Relaxed point defects in HgIn2Te2 (P21/m)

Each is one defect in a periodic cell, named by the atoms that it adds and removes. Nearby atoms may have rearranged, and its site needn't be the most stable one. Unless it was free, the lattice is the bulk crystal's, which may come from another functional.

One In vacancy (Hg12In23Te24), relaxed in r2SCAN+rVV10:
59
Lattice="-12.3184 0 -0.0106 0 12.7537 0 7.0111 -25.5074 -11.5068" pbc="T T T"
Hg -4.026 -24.445 -11.136
Hg 2.009 -24.445 -11.11
Hg -4.101 -20.169 -11.066
Hg 2.001 -20.171 -11.06
Hg -4.101 -15.966 -11.066
Hg 2.001 -15.965 -11.06
Te 5.045 -18.068 -9.062
Te -1.111 -13.866 -9.068
In -4.194 -13.796 -9.119
In 1.981 -13.81 -9.079
Te 5.053 -13.829 -9.148
In -4.194 -9.585 -9.119
In 1.981 -9.571 -9.079
Te 5.053 -9.552 -9.148
Te -1.111 -9.516 -9.068
In -4.183 -18.068 -9.007
Te -1.11 -18.068 -8.973
In 1.964 -18.068 -9.022
In -7.257 -11.691 -7.114
In -1.105 -11.691 -7.027
In -7.257 -7.486 -7.043
In -7.257 -3.142 -7.043
Te -4.18 -11.691 -6.904
Te 1.974 -11.691 -6.883
Te -4.183 -7.461 -6.871
In -1.104 -7.462 -6.869
Te 1.96 -7.444 -6.853
Te -4.183 -3.167 -6.871
In -1.104 -3.166 -6.869
Te 1.96 -3.184 -6.853
Te -7.257 -9.574 -4.711
Te -1.113 -9.556 -4.749
Te -7.275 -5.314 -4.682
Te -7.257 -1.054 -4.711
Te -1.113 -1.072 -4.749
Te -1.116 -5.314 -4.621
In -4.179 -9.592 -4.516
In 1.94 -9.582 -4.544
In -4.196 -5.314 -4.544
In 1.953 -5.314 -4.531
In -4.179 -1.036 -4.516
In 1.94 -1.046 -4.544
In -7.266 1.063 -2.55
Te -10.35 -3.168 -2.473
In -7.286 -3.18 -2.496
Te -10.346 1.063 -2.528
Te -4.11 1.063 -2.462
Te -10.35 5.294 -2.473
In -7.286 5.306 -2.496
Te -4.192 -3.186 -2.449
In -1.133 -3.019 -2.357
In -1.133 5.145 -2.357
Te -4.192 5.311 -2.449
Hg -1.217 -0.442 -0.932
Hg -1.217 2.568 -0.932
Hg -7.388 -1.008 -0.491
Hg -7.388 3.133 -0.491
Hg -1.082 7.44 -0.525
Hg -7.392 7.44 -0.436

One Te vacancy (Hg12In24Te23), relaxed in r2SCAN+rVV10:
59
Lattice="-12.3184 0 -0.0106 0 12.7537 0 7.0111 -25.5074 -11.5068" pbc="T T T"
Hg -4.331 -24.447 -11.179
Hg 2.149 -24.447 -11.198
Hg -3.992 -20.158 -11.084
Hg -3.991 -15.98 -11.084
Hg 2.05 -20.116 -11.034
Hg 2.052 -16.022 -11.034
Te 5.09 -13.863 -9.201
In -4.161 -13.797 -9.158
In -4.161 -9.587 -9.159
Te 5.09 -9.522 -9.203
Te 5.085 -18.069 -9.074
Te -1.085 -13.853 -9.094
In 2.006 -13.769 -9.105
In 2.006 -9.616 -9.106
Te -1.085 -9.532 -9.094
In -4.139 -18.069 -8.989
Te -1.064 -18.069 -8.985
In 2.002 -18.069 -8.969
In -7.228 -11.691 -7.194
In -7.214 -7.493 -7.059
In -7.215 -3.138 -7.059
Te -4.137 -11.692 -7.001
In -1.048 -11.692 -7.048
In -1.059 -7.481 -6.899
Te 2.017 -7.467 -6.873
In -1.06 -3.151 -6.898
Te 2.017 -3.164 -6.872
Te 2.021 -11.692 -6.841
Te -4.137 -7.511 -6.832
Te -4.137 -3.12 -6.832
Te -1.014 -9.582 -4.769
Te -7.212 -5.316 -4.756
Te -1.014 -1.048 -4.768
Te -7.229 -9.594 -4.75
Te -7.229 -1.037 -4.75
Te -1.076 -5.316 -4.644
In 1.993 -5.316 -4.598
In -4.127 -9.645 -4.545
In 2.009 -9.601 -4.516
In -4.144 -5.316 -4.529
In -4.127 -0.986 -4.546
In 2.009 -1.029 -4.516
In -7.215 -3.189 -2.597
In -7.215 5.312 -2.597
Te -10.284 -3.204 -2.506
Te -10.181 1.061 -2.461
In -7.195 1.061 -2.488
Te -10.283 5.327 -2.506
Te -4.15 -3.211 -2.419
In -1.086 -3.028 -2.398
In -1.086 5.148 -2.395
Te -4.15 5.334 -2.419
In -3.832 1.06 -2.346
Hg -1.446 -0.473 -0.99
Hg -1.444 2.588 -0.995
Hg -7.278 3.285 -0.514
Hg -7.417 7.439 -0.491
Hg -0.925 7.438 -0.533
Hg -7.28 11.592 -0.513
